Relaxed surfaces of Bi2AsTe (R-3m)

Miller indices refer to the conventional cell with roughly a = 4.5 Å, c = 20.6 Å. A slab's termination, or an adsorbate's site, needn't be the most stable one. Unless it was free, the lattice is the bulk crystal's, which may come from another functional.

A (2 1 -3 10) slab with AsTe beyond the crystal's formula (9 As, 16 Bi and 9 Te atoms), relaxed in r2SCAN+rVV10:
34
Lattice="8.5356 0 0 -2.3674 11.6552 0 0 0 23.9954" pbc="T T F"
Te -0.153 1.6 7.28
As 4.215 1.612 7.342
Bi 2.224 3.456 7.799
Bi 6.145 3.522 7.933
Te -0.193 6.122 8.272
As 4.094 5.999 8.505
Bi 2.112 7.88 8.924
Bi 6.096 7.875 9.074
Te -0.317 10.362 9.584
As 3.989 10.311 9.76
Bi 4.357 0.654 9.975
Bi 8.323 0.619 10.153
Te 1.988 3.01 10.745
As 6.23 3.051 10.719
Bi 4.265 5.126 11.246
Bi -0.339 5.058 11.477
Te 1.9 7.321 11.998
As 6.168 7.321 11.998
Bi 4.14 9.584 12.518
Bi -0.464 9.516 12.749
Te 1.813 11.632 13.25
As 6.107 11.591 13.276
Bi 6.381 2.367 13.843
Bi 1.811 2.333 14.021
As -0.189 4.331 14.235
Te 4.118 4.28 14.412
Bi 6.24 6.767 14.921
Bi 1.689 6.761 15.072
As -0.293 8.643 15.49
Te 3.993 8.52 15.723
Bi 6.191 11.119 16.063
Bi 1.577 11.186 16.196
As 1.954 1.374 16.653
Te 6.321 1.387 16.716

A (2 1 -3 10) slab with AsTe3 beyond the crystal's formula (18 As, 34 Bi and 20 Te atoms), relaxed in r2SCAN+rVV10:
72
Lattice="11.8932 0 0 3.3981 16.7296 0 0 0 26.3793" pbc="T T F"
Te 3.173 8.586 7.277
Bi 4.93 10.617 8.15
Te 7.631 7.369 8.429
As 6.689 3.048 8.545
As 8.431 11.495 8.539
Te 9.232 15.744 8.496
Bi 8.904 4.626 8.964
Bi 10.648 13.107 8.954
Bi 8.199 0.784 9.1
Bi 9.93 9.23 9.119
Te 13.773 14.868 9.293
Te 11.957 6.495 9.549
As 11.052 2.279 9.665
As 12.687 10.718 9.83
Bi 1.453 3.83 10.127
Bi 2.333 8.397 10.118
Bi 3.1 12.268 10.112
Bi 4.01 16.7 10.269
Te 4.35 5.764 10.558
As 5.189 9.927 10.85
Te 5.995 14.107 10.834
As 3.397 1.536 11.034
Bi 5.75 3.17 11.178
Bi 7.525 11.535 11.188
Bi 6.668 7.552 11.28
Bi 8.369 15.965 11.419
As 7.692 0.8 11.883
Te 8.557 4.975 11.917
As 9.454 9.139 11.915
Te 10.256 13.332 11.904
Bi 10.141 2.302 12.402
Bi 11.118 6.867 12.501
Bi 11.876 10.668 12.534
Bi 12.678 15.227 12.619
Te 0.905 4.145 12.987
As 0 0 13.19
As 1.699 8.365 13.19
Te 14.387 12.585 13.393
Bi 2.613 1.502 13.76
Bi 3.415 6.062 13.845
Bi 4.173 9.862 13.878
Bi 5.151 14.428 13.977
Te 5.035 3.397 14.475
As 5.837 7.59 14.464
Te 6.735 11.754 14.463
As 7.599 15.93 14.497
Bi 6.923 0.765 14.96
Bi 8.623 9.177 15.099
Bi 7.766 5.195 15.191
Bi 9.541 13.56 15.201
As 11.894 15.193 15.345
Te 9.296 2.622 15.545
As 10.103 6.803 15.529
Te 10.941 10.966 15.822
Bi 11.281 0.029 16.11
Bi 12.191 4.461 16.267
Bi 12.959 8.332 16.261
Bi 13.838 12.9 16.252
As 2.604 6.012 16.549
As 4.24 14.451 16.715
Te 3.334 10.235 16.83
Te 1.519 1.862 17.086
Bi 5.362 7.499 17.261
Bi 7.092 15.946 17.279
Bi 4.643 3.623 17.425
Bi 6.388 12.104 17.415
As 6.861 5.235 17.841
As 8.603 13.682 17.834
Te 6.059 0.986 17.883
Te 7.661 9.36 17.95
Bi 10.361 6.113 18.229
Te 12.118 8.144 19.102

A (2 1 -3 10) slab with As2Te2 beyond the crystal's formula (18 As, 32 Bi and 18 Te atoms), relaxed in r2SCAN+rVV10:
68
Lattice="8.5356 0 0 3.8009 23.3104 0 0 0 24.9433" pbc="T T F"
Bi 3.796 2.674 7.432
Te 3.583 16.237 7.697
As 7.958 16.188 7.83
Te 5.962 4.549 7.936
As 1.795 4.426 8.012
Bi 5.961 18.069 8.074
Bi 9.869 18.162 8.178
Bi 3.668 6.461 8.422
Te 5.952 9.051 8.791
Te 3.543 20.821 8.79
As 7.844 20.768 8.927
As 1.733 8.974 9.026
Bi 8.255 10.817 9.394
Bi 5.864 22.623 9.423
Bi 3.707 10.808 9.569
Bi 9.795 22.625 9.581
Te 5.835 13.428 9.993
As 3.925 1.743 10.183
Te 8.161 1.759 10.172
As 10.118 13.358 10.199
Bi 8.1 15.302 10.535
Bi 3.552 15.284 10.6
Bi 1.856 3.724 10.707
Bi 5.921 3.655 10.897
Te 8.119 6.098 11.01
Te 5.726 17.801 11.022
As 10.018 17.822 10.984
As 3.834 6.075 11.194
Bi 8.033 19.811 11.647
Bi 1.827 8.078 11.752
Bi 3.42 19.736 11.771
Bi 5.844 8.016 11.976
As 3.801 10.308 12.472
Te 8.069 10.308 12.472
Te 5.701 21.963 12.472
As 9.969 21.963 12.472
Bi 10.294 12.599 12.968
Bi 4.182 0.879 13.172
Bi 5.774 12.537 13.191
Bi 8.104 0.804 13.296
As 3.768 14.54 13.749
Te 1.876 2.814 13.922
Te 8.019 14.517 13.933
As 6.119 2.793 13.959
Bi 10.216 16.96 14.046
Bi 5.746 16.891 14.236
Bi 4.05 5.331 14.343
Bi 8.037 5.313 14.409
As 6.02 7.257 14.745
As 3.677 18.873 14.76
Te 7.976 18.856 14.771
Te 1.767 7.187 14.95
Bi 3.895 9.807 15.374
Bi 10.144 21.301 15.362
Bi 7.883 9.798 15.549
Bi 5.539 21.302 15.521
As 5.869 11.641 15.917
As 12.095 23.157 16.017
Te 10.186 11.564 16.153
Te 7.86 23.104 16.153
Bi 3.934 14.154 16.522
Bi 6.268 2.453 16.765
Bi 1.641 2.546 16.87
As 5.807 16.189 16.932
Te 10.176 16.066 17.007
As 8.179 4.427 17.114
Te 4.019 4.378 17.246
Bi 3.806 17.941 17.511

A (2 1 -3 10) slab with Te2 beyond the crystal's formula (18 As, 36 Bi and 20 Te atoms), relaxed in r2SCAN+rVV10:
74
Lattice="11.8932 0 0 3.3981 16.7296 0 0 0 26.3793" pbc="T T F"
Te 3.275 8.032 7.376
Bi 4.294 5.257 8.098
Bi 5.257 10.161 8.112
Te 7.546 7.354 8.457
As 8.369 11.516 8.488
Te 9.314 15.777 8.481
As 6.674 3.079 8.621
Bi 9.883 9.184 8.731
Bi 10.628 13.131 8.822
Bi 8.884 4.713 8.898
Bi 8.322 0.784 9.081
Te 13.798 14.887 9.383
Te 12.061 6.5 9.599
As 12.897 10.68 9.62
As 11.203 2.368 9.678
Bi 3.378 12.163 9.912
Bi 1.751 3.944 10.078
Bi 0.64 0.023 10.278
Bi 2.457 8.38 10.278
As 5.214 9.938 10.84
Te 6.066 14.141 10.829
Te 4.441 5.781 10.92
As 3.455 1.555 11.048
Bi 7.579 11.573 11.183
Bi 5.89 3.033 11.33
Bi 8.424 15.98 11.435
As 9.586 9.157 11.53
Bi 7.008 7.772 11.653
As 7.779 0.776 11.842
Te 10.311 13.306 11.789
Te 8.592 5.016 11.873
Bi 12.041 10.724 12.256
Bi 10.226 2.352 12.376
Bi 11.125 6.875 12.409
Bi 12.758 15.151 12.634
As 0 0 13.19
Te 12.726 4.172 13.21
As 1.699 8.365 13.19
Te 2.565 12.557 13.169
Bi 2.533 1.578 13.745
Bi 4.167 9.854 13.97
Bi 5.065 14.378 14.003
Bi 3.25 6.006 14.123
Te 6.699 11.714 14.506
As 7.512 15.954 14.537
Te 4.98 3.423 14.59
Bi 8.284 8.958 14.727
As 5.706 7.573 14.849
Bi 6.867 0.749 14.944
Bi 9.401 13.696 15.049
Bi 7.712 5.156 15.196
As 11.836 15.175 15.332
Te 9.225 2.589 15.55
As 10.078 6.792 15.539
Te 10.85 10.948 15.459
Bi 12.834 8.35 16.102
Bi 14.651 16.706 16.101
Bi 13.54 12.786 16.301
Bi 11.913 4.567 16.467
As 4.088 14.362 16.702
As 2.394 6.05 16.759
Te 3.23 10.23 16.78
Te 1.493 1.843 16.996
Bi 6.97 15.945 17.299
Bi 6.407 12.017 17.481
Bi 4.663 3.598 17.557
Bi 5.408 7.545 17.649
As 8.617 13.65 17.758
Te 5.977 0.952 17.898
As 6.922 5.214 17.891
Te 7.745 9.376 17.922
Bi 10.034 6.569 18.267
Bi 10.997 11.473 18.281
Te 12.017 8.698 19.004

A (2 1 -3 10) slab with Te4 beyond the crystal's formula (16 As, 32 Bi and 20 Te atoms), relaxed in r2SCAN+rVV10:
68
Lattice="13.1868 0 0 5.2015 15.0885 0 0 0 26.3793" pbc="T T F"
Te 10.083 8.672 7.286
Te 14.206 10.627 8.139
Bi 10.165 11.318 8.239
As 12.399 14.249 8.504
Te 5.037 3.023 8.621
Bi 15 13.289 9.028
Bi 7.848 1.782 9.066
Te 5.225 12.717 9.3
Te 8.964 5.079 9.516
Bi 5.176 5.907 9.506
As 11.066 1.238 9.605
As 6.989 8.694 9.874
Bi 11.721 3.914 9.986
Bi 9.623 7.932 10.13
Bi 7.737 11.346 10.229
Bi 0.465 0.332 10.324
Te 13.111 7.113 10.33
Te 8.872 14.696 10.831
Bi 13.705 9.937 10.881
As 10.996 10.926 10.865
As 1.646 3.37 11.081
Bi 11.731 13.646 11.117
Bi 4.24 2.49 11.427
Bi 2.524 6.046 11.4
Te 3.581 9.26 11.689
As 14.703 13.061 11.797
Te 7.508 1.771 11.954
As 5.518 5.492 12.184
Bi 10.387 0.65 12.339
Bi 8.256 4.851 12.565
Bi 6.356 8.247 12.576
Bi 17.349 12.145 12.558
Te 11.298 3.791 12.881
As 0 0 13.19
As 9.194 7.544 13.19
Te 7.091 11.297 13.498
Bi 1.039 2.944 13.822
Bi 12.032 6.841 13.803
Bi 10.132 10.238 13.815
Bi 8.001 14.439 14.041
As 12.871 9.596 14.195
Te 10.88 13.318 14.425
As 3.686 2.028 14.582
Te 14.808 5.828 14.69
Bi 15.865 9.043 14.979
Bi 14.149 12.599 14.952
Bi 6.658 1.442 15.262
As 16.742 11.718 15.298
Te 9.516 0.392 15.548
As 7.393 4.163 15.514
Bi 4.684 5.152 15.498
Te 5.277 7.976 16.049
Bi 10.651 3.743 16.15
Bi 17.923 14.756 16.055
Bi 8.765 7.156 16.249
Bi 6.667 11.175 16.393
As 11.399 6.394 16.505
As 7.323 13.851 16.775
Bi 13.212 9.181 16.874
Te 9.424 10.009 16.863
Te 13.164 2.372 17.079
Bi 10.541 13.306 17.314
Bi 3.388 1.799 17.351
Te 13.351 12.065 17.758
As 5.99 0.839 17.875
Bi 8.223 3.771 18.141
Te 4.183 4.462 18.24
Te 8.306 6.416 19.093

A (2 1 -3 10) slab (18 As, 36 Bi and 18 Te atoms), relaxed in r2SCAN+rVV10:
72
Lattice="11.8932 0 0 3.3981 16.7296 0 0 0 25.4314" pbc="T T F"
Bi 3.253 11.166 7.239
Bi 13.245 8.826 7.66
Te 4.253 5.499 7.949
Te 5.928 13.962 7.963
As 3.332 1.235 8.098
Bi 5.596 2.766 8.35
As 5.252 9.7 8.314
Bi 6.644 7.188 8.355
Bi 7.438 11.407 8.431
Te 10.516 13.053 8.502
Bi 8.275 15.74 8.623
Te 8.628 4.796 9.231
As 7.616 0.463 9.429
As 9.288 8.91 9.433
Bi 11.563 10.513 9.615
Bi 9.971 1.964 9.687
Te 1.022 3.989 9.705
Bi 10.952 6.64 9.828
Bi 12.537 14.861 9.775
Te 2.735 12.26 10.04
As 1.895 8.19 10.3
As 3.398 16.53 10.598
Bi 2.352 1.487 10.733
Bi 3.21 5.747 10.806
Bi 4.989 14.17 10.895
Bi 4.256 9.634 10.992
As 6.116 7.352 11.141
Te 5.214 3.194 11.307
Te 6.89 11.616 11.416
As 7.702 15.786 11.407
Bi 6.713 0.562 12.104
Bi 7.684 5.074 12.14
Bi 8.379 8.901 12.058
Bi 9.281 13.525 12.144
Te 9.393 2.446 12.516
As 10.194 6.639 12.716
As 11.893 15.004 12.716
Te 10.995 10.833 12.915
Bi 12.704 8.205 13.292
Bi 13.675 12.717 13.327
Bi 14.506 16.483 13.288
Bi 12.009 4.378 13.373
Te 1.605 1.663 14.016
As 4.191 14.222 14.024
Te 3.281 10.084 14.124
As 2.379 5.926 14.29
Bi 4.239 3.645 14.44
Bi 6.904 15.839 14.536
Bi 5.285 7.532 14.625
Bi 6.143 11.792 14.698
As 8.495 13.479 14.834
As 6.6 5.089 15.131
Te 5.76 1.018 15.392
Bi 9.436 6.639 15.603
Te 7.473 9.289 15.726
Bi 10.418 11.315 15.744
Bi 11.25 15.147 15.656
Bi 8.825 2.766 15.816
As 11.1 4.369 15.998
As 12.773 12.815 16.002
Te 11.76 8.482 16.2
Bi 3.618 14.268 16.809
Te 9.873 0.226 16.929
Bi 1.057 1.872 17.001
As 3.243 3.578 17.117
Bi 1.852 6.091 17.076
Bi 2.899 10.512 17.082
As 5.163 12.044 17.333
Te 4.242 7.78 17.482
Te 5.965 16.047 17.469
Bi 7.143 4.453 17.771
Bi 5.242 2.113 18.193

A (2 1 -3 10) slab (18 As, 36 Bi and 18 Te atoms), relaxed in r2SCAN+rVV10:
72
Lattice="8.5356 0 0 3.8009 23.3104 0 0 0 25.1873" pbc="T T F"
Te 8.601 1.612 7.113
As 2.264 13.149 7.532
Bi 5.345 2.571 7.555
Bi 9.036 15.275 7.681
Bi 2.299 3.587 7.807
Bi 4.6 14.366 8.256
Te 6.123 17.593 8.346
Te 8.268 5.978 8.432
As 3.979 6.06 8.547
As 10.494 17.431 8.581
Bi 8.513 19.377 8.761
Bi 4.029 19.618 8.972
Bi 1.921 7.861 9.08
Bi 6.105 7.884 9.222
Te 8.113 10.499 9.268
Te 6.01 21.93 9.259
As 10.29 21.941 9.713
Bi 8.541 0.519 9.788
Bi 4.565 0.65 9.796
As 3.925 10.305 9.85
Bi 10.42 12.222 10.124
As 6.074 3.095 10.201
Bi 5.863 12.27 10.22
Te 8.186 14.739 10.538
Te 1.927 3.055 10.718
As 3.909 14.785 10.907
Bi 4.251 5.022 11.099
Bi 5.906 16.782 11.349
Bi 10.48 16.794 11.359
Bi 8.019 4.758 11.521
As 3.915 19.031 11.66
Te 8.196 19.07 11.712
Te 1.796 7.32 11.995
As 6.105 7.371 11.964
Bi 4.092 9.437 12.526
Bi 10.448 21.268 12.459
Bi 8.057 9.363 12.729
Bi 5.877 21.195 12.662
Te 4.373 0.001 13.192
As 3.864 23.26 13.224
As 6.054 11.6 13.528
Te 10.309 11.562 13.475
Bi 6.685 2.563 13.667
Bi 4.064 13.849 13.839
Bi 8.024 13.837 13.829
Bi 1.917 2.299 14.089
As 6.06 15.846 14.281
Te 4.241 4.266 14.47
Te 10.319 15.892 14.649
As 8.63 4.226 14.986
Bi 4.106 18.362 14.967
Bi 8.085 18.409 15.063
As 6.044 20.327 15.338
Bi 1.603 6.671 15.392
Bi 6.163 6.802 15.4
As 8.215 8.69 15.475
Te 3.959 8.702 15.928
Te 10.392 20.132 15.92
Bi 3.864 22.747 15.965
Bi 8.048 22.77 16.107
Bi 5.941 11.013 16.215
Bi 9.992 11.254 16.426
As 2.189 1.261 16.641
As 8.01 13.201 16.606
Te 6.436 1.343 16.755
Te 3.847 13.038 16.842
Bi 5.369 16.265 16.931
Bi 3.869 3.734 17.381
Bi 9.469 15.356 17.507
Bi 0.823 4.75 17.633
As 7.705 17.482 17.655
Te 6.103 5.709 18.075

A (2 1 -3 10) slab with Bi2Te4 beyond the crystal's formula (16 As, 34 Bi and 20 Te atoms), relaxed in r2SCAN+rVV10:
70
Lattice="11.8932 0 0 3.3981 16.7296 0 0 0 26.3793" pbc="T T F"
Te 3.147 8.568 7.268
Bi 4.871 10.615 8.157
Te 7.693 7.224 8.383
As 8.347 11.383 8.535
Te 8.854 15.581 8.474
Bi 10.475 13.137 8.875
Bi 9.153 4.284 9.107
Te 13.733 14.849 9.136
Bi 7.412 1.602 9.18
Bi 9.877 9.131 9.155
Te 11.956 6.423 9.536
As 11.167 2.291 9.569
As 12.651 10.647 9.791
Bi 1.523 3.785 10.124
Bi 2.307 8.333 10.102
Bi 2.993 12.264 10.074
Bi 3.961 16.577 10.245
Te 4.38 5.695 10.494
As 5.185 9.873 10.834
Te 5.87 14.05 10.981
Bi 6.663 7.468 11.112
As 3.347 1.476 11.197
Bi 7.505 11.449 11.167
Bi 5.684 3.043 11.269
Bi 8.267 15.85 11.327
As 7.755 0.832 11.809
Te 10.304 13.308 11.793
Te 8.621 4.954 11.921
As 9.449 9.115 11.926
Bi 10.181 2.286 12.334
Bi 12.726 15.22 12.445
Bi 11.138 6.842 12.502
Bi 11.87 10.64 12.49
Te 0.945 4.125 12.996
As 0 0 13.19
As 1.699 8.365 13.19
Te 14.346 12.605 13.383
Bi 2.565 1.509 13.934
Bi 3.421 6.089 13.889
Bi 4.153 9.888 13.878
Bi 5.11 14.444 14.045
As 5.842 7.615 14.453
Te 6.67 11.776 14.458
Te 4.987 3.421 14.586
As 7.536 15.897 14.571
Bi 7.024 0.88 15.052
Bi 9.607 13.687 15.11
Bi 7.787 5.281 15.212
As 11.944 15.254 15.183
Bi 8.628 9.261 15.267
Te 9.421 2.68 15.398
As 10.106 6.857 15.545
Te 10.912 11.034 15.886
Bi 11.331 0.153 16.134
Bi 12.298 4.466 16.305
Bi 12.984 8.397 16.277
Bi 13.768 12.945 16.255
As 2.64 6.083 16.588
Te 3.335 10.307 16.844
As 4.124 14.439 16.81
Te 1.558 1.88 17.243
Bi 5.414 7.598 17.224
Bi 7.88 15.128 17.2
Bi 6.139 12.446 17.272
Bi 4.817 3.593 17.504
As 6.944 5.347 17.845
Te 6.437 1.149 17.905
Te 7.598 9.506 17.996
Bi 10.42 6.115 18.222
Te 12.144 8.162 19.111
